Relaxed structures from a DFT study of the Σ3 (55-1)/(117)[1-10] asymmetric tilt grain boundary in rock-salt TiC

They can include metastable forms and reference structures, such as a clean host or a free molecule. Learned potentials proposed many of the starting structures, and made any amorphous part.

One form of the boundary (43 C and 43 Ti atoms), relaxed in r2SCAN:
86
Lattice="3.0601 0 0 1.53 10.9266 0.0015 0 2.5914 26.5665" pbc="T T T"
Ti 0 0 0
C 3.06 2.147 0.287
Ti 3.06 4.292 0.606
C 3.06 6.422 0.933
Ti 3.06 8.561 1.178
C 3.06 10.699 1.528
Ti 1.53 1.936 1.757
C 1.53 4.085 2.125
Ti 1.53 6.198 2.4
C 1.53 8.356 2.771
Ti 1.53 10.479 2.967
C 3.06 1.693 3.301
Ti 3.06 3.854 3.603
C 3.06 6.018 4.064
Ti 3.06 8.135 4.12
Ti 1.53 1.509 4.629
C 3.06 10.259 4.687
C 1.53 3.698 5.165
Ti 1.53 5.706 5.435
C 3.06 9.434 5.813
Ti 3.06 3.004 6.508
C 1.53 1.525 6.745
Ti 1.53 11.03 6.981
C 3.06 9.455 7.203
C 3.06 6.329 7.415
Ti 1.53 7.877 7.493
Ti 1.53 4.957 8.283
C 3.06 3.489 8.482
Ti 1.53 1.945 8.828
C 1.53 11.362 9.037
Ti 3.06 9.848 9.318
C 1.53 8.322 9.548
Ti 3.06 6.881 10.014
C 1.53 5.38 10.245
Ti 3.06 3.862 10.634
C 1.53 2.374 10.893
Ti 1.53 11.783 11.168
C 3.06 10.281 11.437
Ti 1.53 8.804 11.759
C 3.06 7.295 12.045
Ti 1.53 5.798 12.406
C 3.06 4.304 12.706
Ti 1.53 2.793 13.008
C 0 1.298 13.283
Ti 3.06 10.729 13.558
C 1.53 9.218 13.86
Ti 3.06 7.723 14.16
C 1.53 6.226 14.521
Ti 3.06 4.718 14.807
C 1.53 3.24 15.129
Ti 3.06 1.739 15.398
C 3.06 11.148 15.673
Ti 1.53 9.66 15.932
C 3.06 8.142 16.321
Ti 1.53 6.641 16.553
C 3.06 5.199 17.018
Ti 1.53 3.674 17.248
C 3.06 2.16 17.529
Ti 3.06 11.577 17.738
C 1.53 10.033 18.084
Ti 3.06 8.565 18.283
Ti 3.06 5.644 19.073
C 1.53 7.193 19.151
C 1.53 4.067 19.363
Ti 3.06 2.492 19.585
C 3.06 11.997 19.821
Ti 1.53 10.517 20.058
C 1.53 4.088 20.753
Ti 3.06 7.815 21.131
C 3.06 9.823 21.401
C 1.53 3.263 21.879
Ti 3.06 12.013 21.937
Ti 1.53 5.387 22.446
C 1.53 7.503 22.502
Ti 1.53 9.668 22.963
C 1.53 11.829 23.265
Ti 3.06 3.043 23.599
C 3.06 5.165 23.795
Ti 3.06 7.323 24.166
C 3.06 9.437 24.441
Ti 3.06 11.586 24.809
C 1.53 2.823 25.038
Ti 1.53 4.961 25.388
C 1.53 7.1 25.633
Ti 1.53 9.23 25.961
C 1.53 11.375 26.279

One form of the boundary (41 C and 41 Ti atoms), relaxed in r2SCAN:
82
Lattice="3.0601 0 0 1.53 10.9266 0.0032 0 1.8149 25.3818" pbc="T T T"
Ti 2.295 5.463 0
C 2.295 7.6 0.367
Ti 2.295 9.742 0.613
C 0.765 0.963 0.873
Ti 0.765 3.111 1.165
C 0.765 5.263 1.51
Ti 3.825 7.384 1.83
C 3.825 9.511 2.192
Ti 2.295 0.759 2.337
C 2.295 2.891 2.655
Ti 2.295 5.032 2.985
C 2.295 7.213 3.519
Ti 2.295 9.316 3.592
C 0.765 0.498 3.896
Ti 0.765 2.666 4.119
C 0.765 4.818 4.476
Ti 3.825 6.917 4.895
Ti 3.825 11.276 5.245
C 2.295 2.476 5.646
C 3.825 9.15 5.75
Ti 2.295 4.489 5.858
C 3.825 8.263 6.829
Ti 0.765 2.04 7.085
C 0.765 4.991 7.297
C 3.825 11.447 7.355
Ti 2.295 10.029 7.473
Ti 2.295 6.931 7.958
C 0.765 5.552 8.557
Ti 2.295 4.022 8.914
C 0.765 2.538 9.087
Ti 2.295 0.982 9.406
C 2.295 10.39 9.611
Ti 3.825 8.962 10.042
C 2.295 7.475 10.139
Ti 0.765 5.997 10.555
C 2.295 4.457 10.905
Ti 0.765 2.932 11.225
C 2.295 1.445 11.497
Ti 2.295 10.879 11.784
C 3.825 9.359 12.05
Ti 2.295 7.852 12.401
C 3.825 6.375 12.691
Ti 2.295 4.897 12.98
C 0.765 3.39 13.332
Ti 2.295 1.87 13.597
C 2.295 11.304 13.884
Ti 3.825 9.817 14.156
C 2.295 8.292 14.476
Ti 3.825 6.752 14.827
C 2.295 5.275 15.242
Ti 0.765 3.787 15.339
C 2.295 2.36 15.77
Ti 2.295 11.767 15.976
C 3.825 10.211 16.294
Ti 2.295 8.727 16.467
C 3.825 7.197 16.824
Ti 2.295 5.818 17.423
Ti 2.295 2.72 17.908
C 0.765 1.302 18.027
C 3.825 7.758 18.084
Ti 3.825 10.709 18.296
C 0.765 4.486 18.553
Ti 2.295 8.26 19.523
C 0.765 3.599 19.631
C 2.295 10.273 19.735
Ti 0.765 1.473 20.137
Ti 0.765 5.832 20.486
C 3.825 7.931 20.905
Ti 3.825 10.083 21.262
C 3.825 12.251 21.485
Ti 2.295 3.433 21.789
C 2.295 5.536 21.862
Ti 2.295 7.717 22.396
C 2.295 9.858 22.727
Ti 2.295 11.99 23.045
C 0.765 3.238 23.189
Ti 0.765 5.365 23.551
C 3.825 7.486 23.872
Ti 3.825 9.638 24.217
C 3.825 11.786 24.508
Ti 2.295 3.007 24.768
C 2.295 5.149 25.014

One form of the boundary (80 C and 80 Ti atoms), relaxed in r2SCAN:
160
Lattice="6.1201 0 -0.0001 1.53 10.9266 -0.0003 -3.0722 -2.6734 25.0965" pbc="T T T"
C 0 0 0
C 3.06 0 0
Ti 3.064 2.144 0.271
Ti 6.116 2.142 0.269
C 3.061 4.273 0.606
C 6.12 4.274 0.607
Ti 3.061 6.427 0.912
Ti 6.119 6.431 0.911
C 3.06 8.589 1.22
C 6.12 8.584 1.218
Ti 3.06 10.695 1.472
Ti 6.12 10.717 1.504
C 4.592 1.913 1.838
C 1.529 1.906 1.851
Ti 1.529 4.09 2.058
Ti 4.59 4.07 2.058
C 1.53 6.213 2.402
C 4.589 6.217 2.402
Ti 1.528 8.345 2.716
Ti 4.591 8.344 2.712
Ti 0.027 1.72 3.23
Ti 3.028 1.72 3.238
C 1.499 10.529 3.158
C 4.624 10.524 3.15
C 3.063 3.815 3.643
C 6.117 3.81 3.648
Ti 3.055 5.989 3.877
Ti 6.123 5.993 3.886
C 6.12 8.171 4.235
C 3.058 8.152 4.267
Ti 6.118 10.2 4.533
Ti 3.065 10.29 4.459
Ti 1.532 3.653 5.001
Ti 4.587 3.74 4.991
C 1.572 1.48 5.127
C 1.523 5.789 5.418
C 4.59 5.777 5.389
Ti 1.542 7.79 5.664
Ti 4.571 7.79 5.665
C 1.54 0.567 6.24
Ti 0.002 5.265 6.883
Ti 3.05 5.36 6.901
C 1.524 3.789 7.139
C 4.581 3.757 7.109
C 6.114 8.424 7.101
C 3.057 7.94 7.186
Ti 3.067 2.337 7.441
Ti -0.028 2.326 7.453
C 1.522 0.797 7.645
C 4.584 0.763 7.594
Ti -0.049 -0.666 7.984
Ti 3.097 -0.666 7.98
C 3.054 8.713 8.345
C 6.115 8.762 8.439
Ti 1.519 7.242 8.771
Ti 4.591 7.242 8.771
C 3.055 5.744 8.944
C -0.007 5.774 8.886
Ti 1.529 4.238 9.25
Ti 4.579 4.236 9.255
C -0.01 2.728 9.48
C 3.054 2.733 9.48
Ti 1.525 1.223 9.801
Ti 4.582 1.244 9.837
C -0.004 -0.258 10.066
C 3.051 -0.258 10.065
Ti 3.054 9.166 10.437
Ti 6.114 9.18 10.448
C 1.526 7.662 10.768
C 4.582 7.662 10.767
Ti -0.006 6.147 11.098
Ti 3.055 6.149 11.095
C 1.521 4.66 11.347
C 4.586 4.664 11.345
Ti -0.002 3.165 11.63
Ti 3.049 3.159 11.628
C 1.524 1.658 11.907
C 4.583 1.655 11.91
Ti -0.003 0.153 12.228
Ti 3.05 0.153 12.229
C -1.536 -1.337 12.548
C 1.524 -1.337 12.548
Ti 1.528 8.1 12.867
Ti 4.581 8.1 12.869
C -0.006 6.598 13.186
C 3.054 6.594 13.189
Ti 1.529 5.094 13.468
Ti 4.579 5.088 13.466
C 3.056 3.592 13.749
C -0.009 3.589 13.751
Ti 1.523 2.103 14.001
Ti 4.584 2.106 13.998
C -0.004 0.59 14.329
C 3.051 0.591 14.329
Ti -1.537 -0.927 14.648
Ti 1.523 -0.913 14.659
C 1.526 8.511 15.031
C 4.581 8.511 15.03
Ti -0.004 7.009 15.259
Ti 3.053 7.03 15.296
C 1.523 5.52 15.616
C 4.587 5.524 15.616
Ti -0.002 4.017 15.842
Ti 3.048 4.014 15.847
C 1.522 2.509 16.152
C 4.585 2.478 16.21
Ti -0.013 1.011 16.325
Ti 3.059 1.011 16.326
C -1.537 -0.509 16.658
C 1.523 -0.46 16.752
Ti 1.481 8.919 17.117
Ti 4.626 8.918 17.112
C -0.006 7.489 17.503
C 3.055 7.456 17.451
Ti 4.605 5.927 17.643
Ti 1.511 5.915 17.655
C 1.52 0.313 17.91
C -1.537 -0.171 17.995
C -0.004 4.495 17.987
C 3.054 4.463 17.957
Ti 1.527 2.892 18.196
Ti 4.576 2.988 18.214
C 3.038 7.686 18.856
Ti 0.006 0.463 19.431
Ti 3.035 0.462 19.432
C -0.013 2.476 19.707
C 3.054 2.464 19.678
C 3.006 6.772 19.97
Ti -0.009 4.513 20.105
Ti 3.045 4.6 20.096
Ti 1.512 -2.037 20.637
Ti -1.541 -1.947 20.564
C 1.519 0.101 20.83
C -1.543 0.082 20.861
Ti -1.546 2.26 21.21
Ti 1.523 2.264 21.219
C -1.539 4.442 21.449
C 1.515 4.438 21.453
C -0.047 -2.271 21.946
C 3.079 -2.276 21.939
Ti 1.55 6.532 21.859
Ti 4.551 6.532 21.866
Ti -0.013 -0.092 22.385
Ti 3.049 -0.092 22.381
C -0.012 2.036 22.695
C 3.048 2.04 22.694
Ti -0.013 4.183 23.038
Ti 3.048 4.163 23.039
C 3.048 6.346 23.246
C -0.014 6.34 23.258
Ti -1.542 -2.464 23.593
Ti 1.517 -2.443 23.624
C -1.542 -0.331 23.878
C 1.517 -0.336 23.876
Ti -1.541 1.821 24.185
Ti 1.517 1.826 24.184
C -1.543 3.979 24.489
C 1.517 3.98 24.49
Ti -1.539 6.11 24.827
Ti 1.513 6.109 24.825

One form of the boundary (41 C and 41 Ti atoms), relaxed in r2SCAN:
82
Lattice="3.0601 0 0 1.53 10.9266 0.0009 1.53 -2.0775 25.2902" pbc="T T T"
Ti 0.765 5.463 0
C 3.825 7.599 0.232
Ti 3.825 9.75 0.557
C 2.295 0.977 0.944
Ti 2.295 3.103 1.244
C 2.295 5.231 1.562
Ti 2.295 7.392 1.709
C 2.295 9.534 2.052
Ti 0.765 0.745 2.429
C 0.765 2.919 2.905
Ti 3.825 5.032 2.989
C 3.825 7.138 3.257
Ti 3.825 9.309 3.496
C 2.295 0.554 3.963
Ti 2.295 2.645 4.279
Ti 2.295 6.99 4.597
C 2.295 9.061 4.977
C 2.295 4.84 5.069
Ti 0.765 0.158 5.382
C 2.295 3.995 6.19
Ti 3.825 8.697 6.43
C 2.295 7.106 6.698
C 2.295 -0.189 6.797
Ti 3.825 5.707 6.814
C 2.295 1.121 7.271
Ti 3.825 2.687 7.29
Ti 0.765 -0.495 8.296
C 3.825 8.986 8.551
Ti 2.295 7.488 8.764
C 3.825 5.973 8.963
C 3.825 3.032 9.432
Ti 2.295 4.55 9.385
Ti 2.295 1.583 9.941
C 0.765 0.064 10.227
Ti 3.825 9.428 10.595
C 2.295 7.93 10.874
Ti 3.825 6.456 11.156
C 2.295 4.946 11.419
Ti 3.825 3.468 11.752
C 2.295 1.979 11.985
Ti 3.825 0.474 12.332
C 2.295 -1.038 12.645
Ti 2.295 8.377 12.958
C 3.825 6.872 13.305
Ti 2.295 5.383 13.538
C 3.825 3.906 13.871
Ti 2.295 2.395 14.135
C 3.825 0.921 14.416
Ti 2.295 -0.577 14.696
C 5.355 8.787 15.063
Ti 3.825 7.269 15.349
Ti 3.825 4.301 15.906
C 2.295 5.819 15.858
C 2.295 2.878 16.328
Ti 3.825 1.363 16.527
C 2.295 -0.135 16.74
Ti 5.355 9.347 16.994
Ti 2.295 6.164 18.001
C 3.825 7.731 18.019
Ti 2.295 3.144 18.476
C 3.825 9.04 18.493
C 3.825 1.745 18.593
Ti 2.295 0.154 18.861
C 3.825 4.856 19.101
Ti 5.355 8.693 19.909
C 3.825 4.011 20.221
C 3.825 -0.21 20.313
Ti 3.825 1.861 20.693
Ti 3.825 6.206 21.011
C 3.825 8.298 21.327
Ti 2.295 -0.458 21.794
C 2.295 1.713 22.034
Ti 2.295 3.819 22.302
C 5.355 5.933 22.386
Ti 5.355 8.106 22.862
C 3.825 -0.683 23.238
Ti 3.825 1.459 23.581
C 3.825 3.62 23.728
Ti 3.825 5.748 24.047
C 3.825 7.874 24.346
Ti 2.295 -0.899 24.734
C 2.295 1.252 25.059
